Relaxed structures: amorphous Fe44Co35B21

A learned potential made each cell by melting and quenching, and DFT then relaxed it at 0 K.

A cell of the glass, with its volume free (21 B, 35 Co and 44 Fe atoms), relaxed in r2SCAN:
100
Lattice="10.0508 0 0 0 10.0508 0 0 0 10.0508" pbc="T T T"
B 0.737 0.781 0.188
Fe 7.913 8.336 0.153
Co 1.801 9.035 0.238
Co 3.929 0.396 0.252
Co 2.193 2.332 0.388
Fe 9.909 2.715 0.414
Fe 3.954 7.53 0.549
Fe 1.504 4.937 0.56
Co 6.413 0.633 0.652
Co 8.722 0.797 0.917
Fe 4.701 2.553 1.13
Co 7.415 2.9 1.336
B 5.153 9.16 1.305
Fe 9.112 4.759 1.385
Fe 6.548 6.636 1.4
Co 9.868 8.89 1.504
Fe 4.652 5.003 1.576
B 3.042 3.695 1.665
Co 1.727 7.178 1.81
Co 1.081 0.882 2.126
B 3 1.792 2.186
Fe 7.195 9.071 2.212
Fe 2.996 9.35 2.315
B 0.696 5.506 2.407
B 3.714 6.688 2.355
Fe 9.115 6.959 2.45
Fe 4.975 0.716 2.744
Fe 1.247 3.324 2.651
B 9.345 0.389 2.873
Co 9.177 2.5 2.899
Co 5.036 8.027 2.931
Co 6.087 3.069 3.182
Co 7.475 4.864 3.151
Fe 2.584 5.256 3.204
Co 7.412 1.085 3.424
Fe 3.892 3.23 3.638
Co 0.902 8.856 3.618
Fe 5.204 5.666 3.714
B 0.947 6.695 3.708
Co 7.187 7.209 3.777
Fe 9.792 4.851 4.133
Fe 2.483 1.258 4.234
Fe 2.95 7.42 4.156
Fe 8.641 9.08 4.246
Co 6.278 9.375 4.476
B 0.222 2.863 4.625
Co 3.969 9.477 4.639
Fe 9.853 0.9 5.004
Co 5.424 1.508 4.987
Fe 7.94 3.019 4.966
Co 9.452 7.074 5.001
Fe 1.896 3.912 5.072
Co 5.817 4.105 5.44
Fe 5.443 7.299 5.453
Fe 7.628 5.71 5.562
B 7.437 8.149 5.716
Fe 3.798 5.413 5.76
Co 1.623 9.367 5.75
Fe 1.499 6.291 5.852
Co 7.64 0.715 5.989
Co 3.745 2.882 6.037
Co 3.334 7.932 6.391
Fe 1.516 1.947 6.542
Fe 9.725 3.692 6.515
Co 3.606 0.61 6.633
Co 9.132 8.733 6.688
Fe 5.566 9.37 6.782
B 7.994 2.458 7.019
B 5.773 5.855 6.969
B 0.44 0.055 7.106
Fe 5.905 2.064 7.262
Fe 9.514 6.196 7.324
Fe 2.103 4.331 7.525
Co 7.084 7.356 7.532
Fe 7.345 4.415 7.624
B 4.987 7.395 7.642
Co 4.774 4.299 7.659
Co 1.24 8.054 7.851
Fe 9.614 1.647 8.004
Co 3.244 6.358 8.212
Fe 7.503 9.912 8.25
B 4.784 0.475 8.405
Fe 3.56 2.331 8.443
B 8.841 7.803 8.444
Fe 1.947 0.579 8.512
B 1.257 6.007 8.532
Co 3.523 8.838 8.476
B 1.275 2.738 8.614
Co 9.919 4.397 8.817
Fe 7.62 2.152 9.038
Fe 9.789 9.516 9.06
Co 5.594 6.14 9.231
B 5.456 1.783 9.363
Fe 5.688 8.649 9.357
Fe 8 6 9.506
Fe 6.009 3.844 9.655
B 8.138 3.96 9.733
Fe 3.587 4.438 9.678
B 2.102 7.101 9.694
Co 0.067 7.013 9.911

A cell of the glass, with its volume free (21 B, 35 Co and 44 Fe atoms), relaxed in r2SCAN:
100
Lattice="10.0643 0 0 0 10.0643 0 0 0 10.0643" pbc="T T T"
B 3.371 9.244 0.022
B 2.86 7.528 0.152
Fe 7.756 1.573 0.341
Co 9.891 10.056 0.345
Fe 1.973 0.941 0.461
Co 6.504 3.797 0.742
Fe 7.999 6.411 0.809
Fe 0.234 7.719 0.797
Co 8.837 3.825 0.919
Fe 4.108 3.553 1.037
B 6.622 8.088 1.006
Co 4.591 7.972 1.101
Fe 2.753 5.806 1.437
Fe 4.033 0.745 1.454
Co 0.366 5.477 1.506
Co 6.409 0.012 1.622
Co 0.068 1.968 1.691
B 5.764 2.08 1.667
Co 5.331 5.624 1.944
Fe 2.475 8.794 1.933
B 8.58 0.431 2.003
Co 1.969 3.392 1.96
Co 8.39 8.493 2.223
B 2.034 1.185 2.535
B 1.487 7.097 2.556
Fe 0.449 9.606 2.644
Co 7.63 2.129 2.669
Fe 7.589 5.04 2.704
Co 6.223 7.522 2.851
B 5.666 1.221 3.227
Fe 9.702 3.867 3.196
Co 4.485 9.356 3.244
Co 5.823 3.427 3.269
Fe 9.641 6.817 3.322
Fe 3.781 7.011 3.441
Co 3.733 2.051 3.484
Co 3.811 4.519 3.456
Fe 1.709 5.399 3.711
Fe 7.082 9.724 3.854
Fe 9.395 1.322 3.971
Fe 1.503 2.614 4.175
Co 1.988 0.204 4.366
B 8.508 5.51 4.528
Fe 1.645 7.802 4.535
Fe 6.049 5.546 4.6
Co 7.761 7.375 4.588
Fe 7.913 3.528 4.813
Co 5.487 8.099 5.005
Fe 9.526 9.229 4.957
Fe 4.755 0.639 5.11
Co 0.104 4.733 5.343
Fe 6.915 1.499 5.361
B 9.881 2.765 5.365
Fe 2.732 4.042 5.501
Co 5.033 3.447 5.598
B 0.777 1.254 5.726
B 1.672 5.825 5.843
Fe 3.928 6.166 5.861
Fe 3.449 8.741 5.852
Fe 9.706 7.135 6.093
Co 7.494 9.284 6.136
Fe 2.843 1.482 6.303
Co 7.979 5.417 6.436
Fe 9.029 1.406 6.716
B 9.079 3.629 6.722
Fe 1.268 9.404 6.692
B 5.98 4.93 6.772
Fe 6.408 7.073 6.871
Co 7.082 3.2 7.047
Co 1.114 3.123 7.06
B 3.576 3.256 7.148
Co 2.035 7.218 7.079
Fe 5.355 9.426 7.109
Fe 5.116 1.732 7.378
Fe 0.143 5.286 7.71
Fe 9.244 9.248 7.807
Co 2.854 4.984 7.919
B 5.027 5.909 7.924
Co 7.15 0.785 8.138
B 0.387 7.608 8.058
B 7.168 8.647 8.076
Fe 0.927 1.174 8.291
Co 3.397 0.208 8.37
Co 5.084 3.924 8.428
Fe 3.908 7.701 8.355
Co 8.604 6.981 8.534
Fe 8.962 3.019 8.746
Fe 7.348 4.992 8.81
B 9.022 0.915 8.863
Fe 3.016 2.498 8.921
B 6.748 2.793 8.917
Co 1.593 8.819 9.117
Co 6.194 7.198 9.273
Fe 1.495 6.291 9.35
Fe 5.526 9.518 9.518
B 9.491 5.316 9.679
Co 5.304 1.759 9.794
Fe 1.115 3.804 9.794
Co 4.297 5.71 9.827
Fe 7.954 9.037 9.909

A cell of the glass, with its volume free (21 B, 35 Co and 44 Fe atoms), relaxed in r2SCAN:
100
Lattice="10.0528 0 0 0 10.0528 0 0 0 10.0528" pbc="T T T"
Co 7.241 3.262 0.129
Fe 9.4 2.16 0.248
B 5.195 9.588 0.249
Co 6.514 8.218 0.423
Co 4.817 4.101 0.635
Fe 9.959 4.925 0.748
B 8.53 8.663 0.682
Fe 7.234 0.483 0.793
Co 8.004 6.313 1.025
Fe 3.73 7.983 0.982
Fe 1.559 9.083 1.193
Fe 3.9 0.64 1.288
Fe 5.487 6.414 1.327
B 6.56 4.735 1.404
Co 1.695 6.385 1.374
Co 2.355 4.101 1.461
B 3.643 5.72 1.621
Co 1.96 1.722 1.691
B 3.814 2.731 1.838
Fe 9.456 0.347 1.923
B 8.118 2.023 1.987
Fe 5.954 2.483 2.026
Co 9.719 7.816 2.182
Fe 0.166 2.954 2.388
Co 8.175 4.054 2.351
Fe 7.494 8.32 2.506
Fe 5.25 9.149 2.565
B 9.098 5.895 2.677
B 2.63 5.422 3.035
Co 4.56 4.37 3.07
B 0.754 9.177 3.174
Fe 2.877 9.314 3.244
Fe 6.913 5.9 3.269
Fe 6.931 0.655 3.357
Fe 4.208 6.955 3.443
Fe 4.254 1.581 3.612
Co 0.68 5.014 3.57
Fe 1.549 7.262 3.557
Fe 1.199 1.067 3.741
Fe 2.468 3.302 3.735
Fe 8.743 2.033 4.002
Fe 8.949 9.478 4.116
Co 9.019 6.986 4.369
Fe 6.528 3.014 4.49
B 0.444 3.082 4.574
Fe 8.654 4.63 4.729
Fe 6.47 8.16 4.71
B 4.4 8.775 4.668
Co 5.548 5.487 5.044
Fe 2.968 5.397 5.1
Co 5.454 0.515 5.34
Fe 0.806 8.961 5.33
Co 3.063 0.258 5.367
B 7.429 6.294 5.453
B 4.703 7.198 5.576
Co 2.784 7.78 5.572
Fe 4.423 3.348 5.727
Fe 0.119 1.291 5.757
Fe 7.79 0.604 5.908
Co 2.169 2.34 5.892
Fe 0.729 6.501 5.915
Fe 8.438 8.194 6.243
Co 8.489 3.023 6.394
Fe 0.652 4.169 6.514
B 6.575 9.084 6.686
Fe 6.72 4.528 6.784
Co 4.543 8.874 6.807
Co 6.155 2.138 6.916
Co 6.323 7.04 6.968
B 2.324 5.779 7.062
Fe 8.715 5.923 7.114
B 9.583 9.886 7.073
Co 4.368 5.76 7.214
Fe 1.744 10.003 7.381
Fe 3.993 1.338 7.463
Co 2.813 3.884 7.605
Co 0.174 8.03 7.684
B 7.981 9.597 7.779
Co 2.64 7.596 7.934
Fe 0.021 1.841 7.966
B 2.067 2.033 8.064
Fe 5.054 3.693 8.369
Fe 7.729 1.592 8.502
Co 6.074 9.723 8.477
Fe 8.856 4 8.576
Fe 0.882 5.724 8.566
Co 7.925 7.796 8.747
Co 4.888 7.561 8.916
Fe 6.52 5.619 9.142
B 1.376 8.899 9.136
Co 3.546 9.652 9.107
B 8.88 6.024 9.225
Co 9.403 9.813 9.29
Co 1.168 3.465 9.406
Fe 3.359 5.62 9.48
Co 5.485 1.638 9.649
Co 1.523 0.859 9.697
Co 3.288 2.524 9.704
B 1.992 7.38 9.776
Co 10.023 7.493 9.996

A cell of the glass, with its volume free (21 B, 35 Co and 44 Fe atoms), relaxed in r2SCAN:
100
Lattice="10.0666 0 0 0 10.0666 0 0 0 10.0666" pbc="T T T"
Fe 1.142 2.272 0.211
Fe 2.74 5.907 0.315
Fe 4.052 2.112 0.416
Fe 9.203 4.175 0.382
B 2.548 3.748 0.543
Fe 8.895 1.891 0.649
Fe 6.044 3.744 0.648
Co 2.235 10.053 0.625
Fe 7.631 6.004 0.686
Fe 0.135 6.363 0.705
Fe 3.92 7.843 1.032
Co 6.546 1.499 1.315
B 5.892 7.267 1.312
Co 5.959 9.245 1.457
B 3.976 9.869 1.492
B 1.925 7.438 1.555
Fe 8.297 9.808 1.71
Co 1.306 4.656 1.921
Fe 0.275 8.502 1.92
Fe 3.951 4.3 2.014
Fe 0.425 0.832 2.133
Co 2.531 2.315 2.243
B 4.99 2.411 2.293
Co 7.765 3.648 2.274
Co 7.618 7.655 2.358
B 8.389 1.705 2.592
Fe 6.048 5.677 2.551
B 0.813 6.589 2.739
Co 8.89 5.685 2.827
Co 0.014 3.054 2.923
Co 2.892 6.372 2.943
Co 4.758 0.545 3.032
Co 2.755 9.145 3.037
B 5.666 3.726 3.191
Co 5.18 7.77 3.343
Fe 6.663 1.989 3.729
B 0.76 9.592 3.705
Fe 6.797 9.521 3.841
Fe 9.094 8.402 4.039
Co 1.561 1.32 4.13
Fe 4.043 2.535 4.172
Co 2.236 4.009 4.159
Fe 9.079 0.829 4.314
B 8.94 4.001 4.318
Co 7.019 4.499 4.429
B 3.463 7.589 4.354
Co 1.331 7.769 4.39
B 3.389 0.53 4.49
Fe 4.622 5.165 4.452
Fe 0.445 5.48 4.496
Fe 7.08 6.941 4.781
B 7.248 0.966 5.412
Co 5.195 0.425 5.508
Fe 0.406 2.916 5.493
Co 2.721 6.136 5.521
Co 8.118 2.724 5.711
Co 3.235 9.004 5.751
Fe 5.678 2.878 5.858
Fe 0.672 9.752 5.857
Fe 4.851 7.249 6.04
Co 9.539 7.19 6.007
Co 7.892 9.173 5.973
Co 2.575 1.577 6.194
Fe 8.544 5.113 6.196
Fe 3.394 3.8 6.292
Co 5.919 5.199 6.539
Fe 1.085 5.132 6.873
Fe 8.915 0.959 7.134
Co 1.613 7.52 7.072
B 7.183 3.579 7.207
B 1.445 3.161 7.265
Co 7.376 7.216 7.265
Fe 6.627 1.242 7.426
Co 5.503 9.031 7.446
Fe 4.308 1.3 7.691
Fe 9.42 3.507 7.888
Fe 9.665 8.756 7.856
Fe 2.366 9.596 7.945
Co 0.935 1.389 8.033
Fe 3.594 5.514 7.959
B 5.544 6.623 8.009
B 7.567 9.11 7.97
Fe 5.305 3.495 8.299
Co 9.528 6.258 8.443
Co 2.876 3.045 8.56
Fe 7.315 5.168 8.564
Fe 3.768 7.754 8.609
B 1.642 6.311 8.661
B 2.749 1.15 9.146
Fe 7.555 2.691 9.072
Co 1.12 4.472 9.252
B 5.797 1.697 9.397
Co 7.308 0.201 9.503
Fe 6.33 7.971 9.475
Fe 1.355 8.096 9.644
Fe 4.629 9.964 9.603
Co 9.997 0.037 9.805
B 4.034 4.225 9.829
Co 8.669 8.09 9.945
Fe 5.2 5.893 9.965
